Relaxed structures: LaMo2Si2C

The amount of N in LaMo2Si2C was varied, by putting it in place of one C atom in cells of 48 and 24 atoms. In each cell the atoms and the lattice relaxed.

LaMo2Si2C (P4/mmm), relaxed in OFR2 (VASP):
{"group": "P4/mmm", "cell": {"a": 4.224, "c": 5.443}, "sites": [["C", "1b", 0, 0, 0.5], ["La", "1a", 0, 0, 0], ["Mo", "2e", 0, 0.5, 0.5], ["Si", "2h", 0.5, 0.5, 0.2245]]}

N substituting for C in LaMo2Si2C (P4/mmm), 12.5% N, relaxed in r2SCAN (our DFT code):
{"group": "I4/mmm", "cell": {"a": 11.968, "c": 10.954}, "sites": [["C", "2a", 0, 0, 0], ["C", "4c", 0, 0.5, 0], ["C", "8h", 0.2491, 0.2491, 0.5], ["La", "4d", 0, 0.5, 0.25], ["La", "4e", 0, 0, 0.2532], ["La", "8f", 0.25, 0.25, 0.25], ["Mo", "8h", 0.125, 0.125, 0], ["Mo", "8h", 0.1254, 0.1254, 0.5], ["Mo", "16l", 0.1249, 0.3751, 0.5], ["N", "2b", 0, 0, 0.5], ["Si", "16n", 0, 0.2498, 0.1375], ["Si", "16n", 0, 0.2503, 0.3613]]}

N substituting for C in LaMo2Si2C (P4/mmm), 12.5% N, relaxed in PBEsol (our DFT code):
{"group": "I4/mmm", "cell": {"a": 11.878, "c": 10.851}, "sites": [["C", "2a", 0, 0, 0], ["C", "4c", 0, 0.5, 0], ["C", "8h", 0.2492, 0.2492, 0.5], ["La", "4d", 0, 0.5, 0.25], ["La", "4e", 0, 0, 0.2524], ["La", "8f", 0.25, 0.25, 0.25], ["Mo", "8h", 0.1248, 0.1248, 0.5], ["Mo", "8h", 0.1251, 0.1251, 0], ["Mo", "16l", 0.1249, 0.3749, 0.5], ["N", "2b", 0, 0, 0.5], ["Si", "16n", 0, 0.2499, 0.1377], ["Si", "16n", 0, 0.2504, 0.3612]]}

N substituting for C in LaMo2Si2C (P4/mmm), 12.5% N, relaxed in HSE06 (our DFT code):
{"group": "I4/mmm", "cell": {"a": 11.882, "c": 10.937}, "sites": [["C", "2a", 0, 0, 0], ["C", "4c", 0, 0.5, 0], ["C", "8h", 0.249, 0.249, 0.5], ["La", "4d", 0, 0.5, 0.25], ["La", "4e", 0, 0, 0.253], ["La", "8f", 0.25, 0.25, 0.25], ["Mo", "8h", 0.1249, 0.1249, 0], ["Mo", "8h", 0.1253, 0.1253, 0.5], ["Mo", "16l", 0.1249, 0.375, 0.5], ["N", "2b", 0, 0, 0.5], ["Si", "16n", 0, 0.2499, 0.1381], ["Si", "16n", 0, 0.2504, 0.3607]]}

N substituting for C in LaMo2Si2C (P4/mmm), 25% N, relaxed in r2SCAN (our DFT code):
{"group": "I4/mmm", "cell": {"a": 8.45, "c": 10.956}, "sites": [["C", "2b", 0, 0, 0.5], ["C", "4c", 0, 0.5, 0], ["La", "4d", 0, 0.5, 0.25], ["La", "4e", 0, 0, 0.2459], ["Mo", "8i", 0, 0.2512, 0], ["Mo", "8j", 0, 0.2493, 0.5], ["N", "2a", 0, 0, 0], ["Si", "16m", 0.2496, 0.2496, 0.3612]]}

N substituting for C in LaMo2Si2C (P4/mmm), 25% N, relaxed in PBEsol (our DFT code):
{"group": "I4/mmm", "cell": {"a": 8.387, "c": 10.853}, "sites": [["C", "2b", 0, 0, 0.5], ["C", "4c", 0, 0.5, 0], ["La", "4d", 0, 0.5, 0.25], ["La", "4e", 0, 0, 0.2467], ["Mo", "8i", 0, 0.2502, 0], ["Mo", "8j", 0, 0.2497, 0.5], ["N", "2a", 0, 0, 0], ["Si", "16m", 0.2495, 0.2495, 0.3612]]}

N substituting for C in LaMo2Si2C (P4/mmm), 25% N, relaxed in r2SCAN+SOC (our DFT code):
{"group": "I4/mmm", "cell": {"a": 8.451, "c": 10.952}, "sites": [["C", "2b", 0, 0, 0.5], ["C", "4c", 0, 0.5, 0], ["La", "4d", 0, 0.5, 0.25], ["La", "4e", 0, 0, 0.246], ["Mo", "8i", 0, 0.2512, 0], ["Mo", "8j", 0, 0.2493, 0.5], ["N", "2a", 0, 0, 0], ["Si", "16m", 0.2496, 0.2496, 0.3613]]}

N substituting for C in LaMo2Si2C (P4/mmm), 25% N, relaxed in OFR2 (VASP):
{"group": "I4/mmm", "cell": {"a": 8.427, "c": 10.879}, "sites": [["C", "2b", 0, 0, 0.5], ["C", "4c", 0, 0.5, 0], ["La", "4d", 0, 0.5, 0.25], ["La", "4e", 0, 0, 0.2461], ["Mo", "8i", 0, 0.2506, 0], ["Mo", "8j", 0, 0.2495, 0.5], ["N", "2a", 0, 0, 0], ["Si", "16m", 0.2496, 0.2496, 0.3612]]}

N substituting for C in LaMo2Si2C (P4/mmm), 25% N, relaxed in HSE06 (our DFT code):
{"group": "I4/mmm", "cell": {"a": 8.388, "c": 10.943}, "sites": [["C", "2b", 0, 0, 0.5], ["C", "4c", 0, 0.5, 0], ["La", "4d", 0, 0.5, 0.25], ["La", "4e", 0, 0, 0.2468], ["Mo", "8i", 0, 0.2507, 0], ["Mo", "8j", 0, 0.2495, 0.5], ["N", "2a", 0, 0, 0], ["Si", "16m", 0.2495, 0.2495, 0.3606]]}
